Relaxed structures: Fd-3m LaMg2(110) on Pm-3m RbHgF3(110)

1 cell of LaMg2(110) on 2 of RbHgF3(110), with [1-10] along [1-10]; the film is strained by +3.4% and +3.4% in the plane and −1.7% along its normal. The learned potential PET-MAD placed the film on the substrate, for up to three pairs of terminations. DFT then relaxed up to 6 Å on each side of the interface, with the rest of the substrate held and the rest of the film rigid, and the same atoms of each slab alone.

The interface (42 F, 14 Hg, 8 La, 16 Mg and 14 Rb atoms), relaxed in r2SCAN+rVV10:
94
Lattice="0 6.4057 0 -9.059 0 0 0 0 46.08" pbc="T T F"
F -6.796 4.696 6.809
F -2.267 4.696 6.809
Hg -6.794 2.96 7.945
Hg -2.264 2.96 7.945
Rb -9.056 5.846 8.073
Rb -4.527 5.846 8.073
F -9.056 2.865 8.453
F -4.527 2.865 8.453
F -6.791 1.02 8.839
F -2.261 1.02 8.839
F -6.807 4.531 9.81
F -2.278 4.531 9.81
Hg -6.794 0.031 10.993
Hg -2.264 0.031 10.993
F -9.058 0.178 11.118
F -4.528 0.178 11.118
Rb -4.537 3.275 11.241
Rb -0.008 3.275 11.241
F -6.794 1.601 12.638
F -2.265 1.601 12.638
F -6.794 4.804 12.638
F -2.265 4.804 12.638
Rb -4.529 0 14.24
Rb 0 0 14.24
Hg -6.794 3.203 14.24
F -4.529 3.203 14.24
Hg -2.265 3.203 14.24
F 0 3.203 14.24
F -6.794 1.601 15.841
F -2.265 1.601 15.841
F -6.794 4.804 15.841
F -2.265 4.804 15.841
Hg -6.794 0 17.442
F -4.529 0 17.442
Hg -2.265 0 17.442
F 0 0 17.442
Rb -4.529 3.203 17.442
Rb 0 3.203 17.442
F -6.794 1.601 19.044
F -2.265 1.601 19.044
F -6.794 4.804 19.044
F -2.265 4.804 19.044
Rb -4.529 0 20.645
Rb 0 0 20.645
Hg -6.794 3.203 20.645
F -4.529 3.203 20.645
Hg -2.265 3.203 20.645
F 0 3.203 20.645
F -6.794 1.601 22.247
F -2.265 1.601 22.247
F -6.794 4.804 22.247
F -2.265 4.804 22.247
Rb -4.508 3.128 23.396
Rb -0.101 3.09 23.543
F -4.445 0.135 23.802
Hg -2.204 6.345 23.929
Hg -7.596 6.349 23.965
F -1.576 4.627 25.183
F -1.853 1.593 25.373
Rb -5.079 0.442 26.329
Rb -0.269 6.22 26.936
F -7.446 1.993 27.128
Hg -2.065 2.971 27.516
F -2.937 5.823 27.513
Hg -4.92 3.396 28.193
F -6.716 5.556 28.151
Mg -7.52 2.327 28.921
Mg -3.079 5.446 29.303
F -8.477 3.909 29.523
F -4.64 0.276 29.613
F -8.384 0.723 29.6
F -2.068 0.619 29.878
La -6.559 5.425 30.344
La -3.794 2.185 30.826
Mg -0.572 0.623 31.13
Mg -0.596 3.795 31.12
Mg -7.17 2.197 32.414
Mg -2.806 5.243 32.507
Mg -4.989 0.534 33.924
La -1.551 2.129 34.044
Mg -4.996 3.727 34
La -8.356 5.379 33.964
Mg -7.228 2.123 35.529
Mg -2.698 5.326 35.526
Mg -0.434 0.522 36.942
Mg -0.434 3.727 36.945
La -3.687 2.125 37.066
La -6.24 5.328 37.067
Mg -7.321 2.124 38.588
Mg -2.608 5.327 38.591
La -1.736 2.123 39.679
La -8.193 5.327 39.674
Mg -4.966 0.524 39.789
Mg -4.968 3.728 39.785

The strained slab of Fd-3m LaMg2(110) alone (8 La and 16 Mg atoms), relaxed in r2SCAN+rVV10:
24
Lattice="0 6.4057 0 -9.059 0 0 0 0 24" pbc="T T F"
Mg -7.273 1.884 6.898
Mg -3.131 5.086 6.897
Mg -0.672 0.282 8.223
Mg -0.672 3.485 8.224
La -4.022 1.884 8.43
La -6.381 5.085 8.43
Mg -7.476 1.883 9.829
Mg -2.928 5.086 9.828
La -1.848 1.883 11.211
La -8.554 5.085 11.212
Mg -5.2 0.281 11.357
Mg -5.201 3.485 11.357
Mg -7.463 1.881 12.832
Mg -2.933 5.084 12.828
Mg -0.669 0.28 14.245
Mg -0.669 3.485 14.248
La -3.922 1.884 14.368
La -6.475 5.086 14.369
Mg -7.556 1.882 15.891
Mg -2.843 5.085 15.893
La -1.971 1.881 16.982
La -8.428 5.085 16.976
Mg -5.201 0.282 17.092
Mg -5.202 3.486 17.088

The interface (42 F, 14 Hg, 8 La, 16 Mg and 14 Rb atoms), relaxed in r2SCAN+rVV10:
94
Lattice="0 6.4057 0 -9.059 0 0 0 0 48" pbc="T T F"
F -6.796 4.696 7.188
F -2.267 4.696 7.188
Hg -6.794 2.96 8.324
Hg -2.264 2.96 8.324
Rb -9.056 5.846 8.452
Rb -4.527 5.846 8.452
F -9.056 2.865 8.831
F -4.527 2.865 8.831
F -6.791 1.02 9.217
F -2.261 1.02 9.217
F -6.807 4.531 10.189
F -2.278 4.531 10.189
Hg -6.794 0.031 11.371
Hg -2.264 0.031 11.371
F -9.058 0.178 11.496
F -4.528 0.178 11.496
Rb -4.537 3.275 11.62
Rb -0.008 3.275 11.62
F -6.794 1.601 13.017
F -2.265 1.601 13.017
F -6.794 4.804 13.017
F -2.265 4.804 13.017
Rb -4.529 0 14.618
Rb 0 0 14.618
Hg -6.794 3.203 14.618
F -4.529 3.203 14.618
Hg -2.265 3.203 14.618
F 0 3.203 14.618
F -6.794 1.601 16.219
F -2.265 1.601 16.219
F -6.794 4.804 16.219
F -2.265 4.804 16.219
Hg -6.794 0 17.821
F -4.529 0 17.821
Hg -2.265 0 17.821
F 0 0 17.821
Rb -4.529 3.203 17.821
Rb 0 3.203 17.821
F -6.794 1.601 19.422
F -2.265 1.601 19.422
F -6.794 4.804 19.422
F -2.265 4.804 19.422
Rb -4.529 0 21.024
Rb 0 0 21.024
Hg -6.794 3.203 21.024
F -4.529 3.203 21.024
Hg -2.265 3.203 21.024
F 0 3.203 21.024
F -6.794 1.601 22.625
F -2.265 1.601 22.625
F -6.794 4.804 22.625
F -2.265 4.804 22.625
Rb -9.015 3.106 23.893
Rb -4.611 3.349 23.865
F -4.501 0.163 24.092
Hg -6.788 0.007 24.239
F -9.05 5.973 24.203
Hg -2.237 6.398 24.29
F -7.018 1.8 25.845
F -1.863 1.646 26.041
F -6.517 5.034 26.077
Rb -4.619 0.735 26.735
F -2.729 5.025 26.79
Rb -8.867 6.308 26.847
Hg -7.16 3.271 27.881
Hg -1.076 2.803 27.951
Mg -3.014 4.691 28.6
F -4.748 5.359 28.875
F -1.71 6.091 29.208
F -7.539 6.209 29.382
F -4.818 1.465 29.599
La -8.997 4.585 30.303
Mg -5.794 6.196 30.259
Mg -5.737 2.994 30.499
La -2.496 1.465 30.669
Mg -8 1.442 32.012
Mg -3.439 4.531 32.027
Mg -1.108 2.975 33.534
La -6.701 4.567 33.472
Mg -1.11 6.14 33.477
La -4.555 1.228 33.572
Mg -7.881 1.313 35.069
Mg -3.352 4.517 35.072
Mg -5.591 2.924 36.532
Mg -5.59 6.112 36.535
La -8.951 4.523 36.575
La -2.315 1.315 36.671
Mg -7.799 1.316 38.01
Mg -3.359 4.518 38.2
La -4.395 1.314 39.397
Mg -0.956 2.907 39.501
La -6.806 4.518 39.45
Mg -0.956 6.14 39.497
Mg -7.59 1.32 40.917

The strained slab of Fd-3m LaMg2(110) alone (8 La and 16 Mg atoms), relaxed in r2SCAN+rVV10:
24
Lattice="0 6.4057 0 -9.059 0 0 0 0 25.6" pbc="T T F"
Mg -3.268 4.526 6.925
Mg -5.642 2.936 8.291
Mg -5.642 6.115 8.292
La -2.397 1.323 8.412
La -9.002 4.526 8.496
Mg -7.942 1.323 9.669
Mg -3.33 4.525 9.837
La -4.404 1.322 11.185
La -6.848 4.524 11.212
Mg -1.106 2.898 11.319
Mg -1.107 6.153 11.319
Mg -7.918 1.32 12.796
Mg -3.389 4.524 12.799
Mg -5.628 2.93 14.259
La -8.989 4.53 14.302
Mg -5.627 6.119 14.262
La -2.352 1.322 14.398
Mg -7.837 1.323 15.737
Mg -3.396 4.525 15.927
La -4.432 1.321 17.124
Mg -0.993 2.913 17.228
La -6.843 4.524 17.177
Mg -0.993 6.146 17.224
Mg -7.627 1.327 18.645

The interface (42 F, 14 Hg, 8 La, 16 Mg and 14 Rb atoms), relaxed in r2SCAN+rVV10:
94
Lattice="0 6.4057 0 -9.059 0 0 0 0 48" pbc="T T F"
F -6.796 4.696 7.191
F -2.267 4.696 7.191
Hg -6.794 2.96 8.326
Hg -2.264 2.96 8.326
Rb -9.056 5.846 8.454
Rb -4.527 5.846 8.454
F -9.056 2.865 8.834
F -4.527 2.865 8.834
F -6.791 1.02 9.22
F -2.261 1.02 9.22
F -6.807 4.531 10.191
F -2.278 4.531 10.191
Hg -6.794 0.031 11.374
Hg -2.264 0.031 11.374
F -9.058 0.178 11.499
F -4.528 0.178 11.499
Rb -4.537 3.275 11.622
Rb -0.008 3.275 11.622
F -6.794 1.601 13.019
F -2.265 1.601 13.019
F -6.794 4.804 13.019
F -2.265 4.804 13.019
Rb -4.529 0 14.621
Rb 0 0 14.621
Hg -6.794 3.203 14.621
F -4.529 3.203 14.621
Hg -2.265 3.203 14.621
F 0 3.203 14.621
F -6.794 1.601 16.222
F -2.265 1.601 16.222
F -6.794 4.804 16.222
F -2.265 4.804 16.222
Hg -6.794 0 17.823
F -4.529 0 17.823
Hg -2.265 0 17.823
F 0 0 17.823
Rb -4.529 3.203 17.823
Rb 0 3.203 17.823
F -6.794 1.601 19.425
F -2.265 1.601 19.425
F -6.794 4.804 19.425
F -2.265 4.804 19.425
Rb -4.529 0 21.026
Rb 0 0 21.026
Hg -6.794 3.203 21.026
F -4.529 3.203 21.026
Hg -2.265 3.203 21.026
F 0 3.203 21.026
F -6.794 1.601 22.628
F -2.265 1.601 22.628
F -6.794 4.804 22.628
F -2.265 4.804 22.628
Rb -4.48 3.298 23.922
Rb -0.09 3.155 24.041
F -9.054 0.229 24.091
Hg -6.764 0.035 24.202
Hg -2.285 0.012 24.268
F -4.523 0.514 24.355
F -2.368 4.512 25.676
F -6.535 4.817 25.652
F -2.216 1.154 26.347
Rb -0.051 5.787 26.684
Rb -4.381 5.947 26.919
F -8.826 3.014 27.062
F -7.025 0.443 27.941
Hg -2 2.974 27.914
Hg -7.253 3.217 28.818
F -4.823 1.104 29.193
F -0.182 6.023 29.57
La -6.676 6.23 29.976
La -4.273 2.96 30.314
F -4.441 5.306 30.32
Mg -0.981 1.263 30.418
Mg -0.951 4.359 30.393
Mg -7.762 2.798 31.864
Mg -3.26 6.049 31.855
La -2.122 2.766 33.298
Mg -5.557 1.244 33.386
Mg -5.633 4.413 33.486
La -8.917 5.971 33.518
Mg -7.868 2.789 34.925
Mg -3.356 6 34.896
Mg -1.117 1.209 36.46
La -4.475 2.814 36.514
Mg -1.116 4.413 36.463
La -6.818 6.013 36.517
Mg -7.918 2.809 37.964
Mg -3.377 6.014 37.964
La -2.27 2.809 39.432
La -9.032 6.016 39.431
Mg -5.65 1.209 39.508
Mg -5.648 4.412 39.503
Mg -8.12 2.808 40.903
Mg -3.177 6.01 40.898

The strained slab of Fd-3m LaMg2(110) alone (8 La and 16 Mg atoms), relaxed in r2SCAN+rVV10:
24
Lattice="0 6.4057 0 -9.059 0 0 0 0 24" pbc="T T F"
Mg -1.092 1.231 6.859
Mg -1.092 4.435 6.861
La -4.289 2.833 6.958
La -6.952 6.034 6.956
Mg -7.797 2.832 8.063
Mg -3.445 6.035 8.064
Mg -5.62 1.231 9.727
La -2.36 2.833 9.668
Mg -5.621 4.434 9.727
La -8.878 6.035 9.67
Mg -7.896 2.833 11.139
Mg -3.345 6.036 11.137
Mg -1.091 1.231 12.664
La -4.449 2.836 12.717
Mg -1.091 4.435 12.667
La -6.792 6.035 12.72
Mg -7.892 2.831 14.167
Mg -3.352 6.036 14.167
La -2.244 2.831 15.636
La -9.006 6.039 15.635
Mg -5.624 1.231 15.712
Mg -5.622 4.434 15.707
Mg -8.094 2.83 17.106
Mg -3.151 6.032 17.101
